Relaxed structures: Y2CuAl3

In Y2CuAl3, every Y atom was replaced by Sc, La or Lu. Each began in the structure of Y2CuAl3, and the atoms and the lattice relaxed within its symmetry.

Y2CuAl3 (P3m1), relaxed in SG4 (VASP):
{"group": "P3m1", "cell": {"a": 4.435, "c": 7.076}, "sites": [["Al", "1b", "1/3", "2/3", 0.7728], ["Al", "1c", "2/3", "1/3", 0.2499], ["Al", "1c", "2/3", "1/3", 0.709], ["Cu", "1b", "1/3", "2/3", 0.2041], ["Y", "1a", 0, 0, 0.0016], ["Y", "1a", 0, 0, 0.4772]]}

Y2CuAl3 (P3m1), relaxed in HSEsol (our DFT code):
{"group": "P3m1", "cell": {"a": 4.434, "c": 7.131}, "sites": [["Al", "1b", "1/3", "2/3", 0.7776], ["Al", "1c", "2/3", "1/3", 0.2541], ["Al", "1c", "2/3", "1/3", 0.7028], ["Cu", "1b", "1/3", "2/3", 0.2005], ["Y", "1a", 0, 0, 0.0029], ["Y", "1a", 0, 0, 0.4766]]}

Y2CuAl3 (P3m1), relaxed in HSE06 (our DFT code):
{"group": "P3m1", "cell": {"a": 4.462, "c": 7.217}, "sites": [["Al", "1b", "1/3", "2/3", 0.776], ["Al", "1c", "2/3", "1/3", 0.2548], ["Al", "1c", "2/3", "1/3", 0.7024], ["Cu", "1b", "1/3", "2/3", 0.2022], ["Y", "1a", 0, 0, 0.0025], ["Y", "1a", 0, 0, 0.4766]]}

Y2CuAl3 (P3m1), relaxed in rev-vdW-DF2 (CP2K):
{"group": "P3m1", "cell": {"a": 4.449, "c": 7.205}, "sites": [["Al", "1b", "1/3", "2/3", 0.772], ["Al", "1c", "2/3", "1/3", 0.2524], ["Al", "1c", "2/3", "1/3", 0.7059], ["Cu", "1b", "1/3", "2/3", 0.2054], ["Y", "1a", 0, 0, 0.002], ["Y", "1a", 0, 0, 0.4769]]}

Sc2CuAl3 (P-6m2), relaxed in SG4 (VASP):
{"group": "P-6m2", "cell": {"a": 4.394, "c": 6.199}, "sites": [["Al", "1b", 0, 0, 0.5], ["Al", "1c", "1/3", "2/3", 0], ["Al", "1d", "1/3", "2/3", 0.5], ["Cu", "1a", 0, 0, 0], ["Sc", "2i", "2/3", "1/3", 0.2427]]}

Sc2CuAl3 (P-6m2), relaxed in HSE06 (our DFT code):
{"group": "P-6m2", "cell": {"a": 4.381, "c": 6.418}, "sites": [["Al", "1b", 0, 0, 0.5], ["Al", "1c", "1/3", "2/3", 0], ["Al", "1d", "1/3", "2/3", 0.5], ["Cu", "1a", 0, 0, 0], ["Sc", "2i", "2/3", "1/3", 0.2402]]}

La2CuAl3 (P3m1), relaxed in SG4 (VASP):
{"group": "P3m1", "cell": {"a": 4.546, "c": 7.664}, "sites": [["Al", "1b", "1/3", "2/3", 0.7471], ["Al", "1c", "2/3", "1/3", 0.2444], ["Al", "1c", "2/3", "1/3", 0.721], ["Cu", "1b", "1/3", "2/3", 0.2281], ["La", "1a", 0, 0, 0.0052], ["La", "1a", 0, 0, 0.4688]]}

La2CuAl3 (P3m1), relaxed in HSE06 (our DFT code):
{"group": "P3m1", "cell": {"a": 4.57, "c": 7.964}, "sites": [["Al", "1b", "1/3", "2/3", 0.7597], ["Al", "1c", "2/3", "1/3", 0.253], ["Al", "1c", "2/3", "1/3", 0.7052], ["Cu", "1b", "1/3", "2/3", 0.2208], ["La", "1a", 0, 0, 0.0033], ["La", "1a", 0, 0, 0.4725]]}

Lu2CuAl3 (P3m1), relaxed in SG4 (VASP):
{"group": "P3m1", "cell": {"a": 4.402, "c": 6.768}, "sites": [["Al", "1b", "1/3", "2/3", 0.7748], ["Al", "1c", "2/3", "1/3", 0.2505], ["Al", "1c", "2/3", "1/3", 0.7087], ["Cu", "1b", "1/3", "2/3", 0.2009], ["Lu", "1a", 0, 0, 0.0008], ["Lu", "1a", 0, 0, 0.4788]]}

Lu2CuAl3 (P3m1), relaxed in r2SCAN (our DFT code):
{"group": "P3m1", "cell": {"a": 4.395, "c": 6.903}, "sites": [["Al", "1b", "1/3", "2/3", 0.7809], ["Al", "1c", "2/3", "1/3", 0.2546], ["Al", "1c", "2/3", "1/3", 0.7028], ["Cu", "1b", "1/3", "2/3", 0.1946], ["Lu", "1a", 0, 0, 0.0036], ["Lu", "1a", 0, 0, 0.478]]}

Lu2CuAl3 (P3m1), relaxed in HSEsol (our DFT code):
{"group": "P3m1", "cell": {"a": 4.394, "c": 6.881}, "sites": [["Al", "1b", "1/3", "2/3", 0.7813], ["Al", "1c", "2/3", "1/3", 0.2553], ["Al", "1c", "2/3", "1/3", 0.7015], ["Cu", "1b", "1/3", "2/3", 0.1957], ["Lu", "1a", 0, 0, 0.0031], ["Lu", "1a", 0, 0, 0.4775]]}

Lu2CuAl3 (P3m1), relaxed in HSE06 (our DFT code):
{"group": "P3m1", "cell": {"a": 4.426, "c": 6.969}, "sites": [["Al", "1b", "1/3", "2/3", 0.7799], ["Al", "1c", "2/3", "1/3", 0.256], ["Al", "1c", "2/3", "1/3", 0.7014], ["Cu", "1b", "1/3", "2/3", 0.197], ["Lu", "1a", 0, 0, 0.0028], ["Lu", "1a", 0, 0, 0.4774]]}

Lu2CuAl3 (P3m1), relaxed in rev-vdW-DF2 (CP2K):
{"group": "P3m1", "cell": {"a": 4.409, "c": 6.851}, "sites": [["Al", "1b", "1/3", "2/3", 0.7783], ["Al", "1c", "2/3", "1/3", 0.2551], ["Al", "1c", "2/3", "1/3", 0.7034], ["Cu", "1b", "1/3", "2/3", 0.1985], ["Lu", "1a", 0, 0, 0.0027], ["Lu", "1a", 0, 0, 0.4767]]}

Lu2CuAl3 (P3m1), held on the lattice of Y2CuAl3, relaxed in PBEsol (our DFT code):
{"group": "P3m1", "cell": {"a": 4.428, "c": 7.082}, "sites": [["Al", "1b", "1/3", "2/3", 0.7835], ["Al", "1c", "2/3", "1/3", 0.2536], ["Al", "1c", "2/3", "1/3", 0.7015], ["Cu", "1b", "1/3", "2/3", 0.1933], ["Lu", "1a", 0, 0, 0.0056], ["Lu", "1a", 0, 0, 0.4769]]}

Lu2CuAl3 (P3m1), held on the lattice of Y2CuAl3, relaxed in SG4 (VASP):
{"group": "P3m1", "cell": {"a": 4.435, "c": 7.075}, "sites": [["Al", "1b", "1/3", "2/3", 0.7807], ["Al", "1c", "2/3", "1/3", 0.2525], ["Al", "1c", "2/3", "1/3", 0.7039], ["Cu", "1b", "1/3", "2/3", 0.1962], ["Lu", "1a", 0, 0, 0.0041], ["Lu", "1a", 0, 0, 0.4772]]}

Lu2CuAl3 (P3m1), held on the lattice of Y2CuAl3, relaxed in HSE06 (our DFT code):
{"group": "P3m1", "cell": {"a": 4.461, "c": 7.218}, "sites": [["Al", "1b", "1/3", "2/3", 0.7801], ["Al", "1c", "2/3", "1/3", 0.2564], ["Al", "1c", "2/3", "1/3", 0.7], ["Cu", "1b", "1/3", "2/3", 0.1969], ["Lu", "1a", 0, 0, 0.0047], ["Lu", "1a", 0, 0, 0.4763]]}
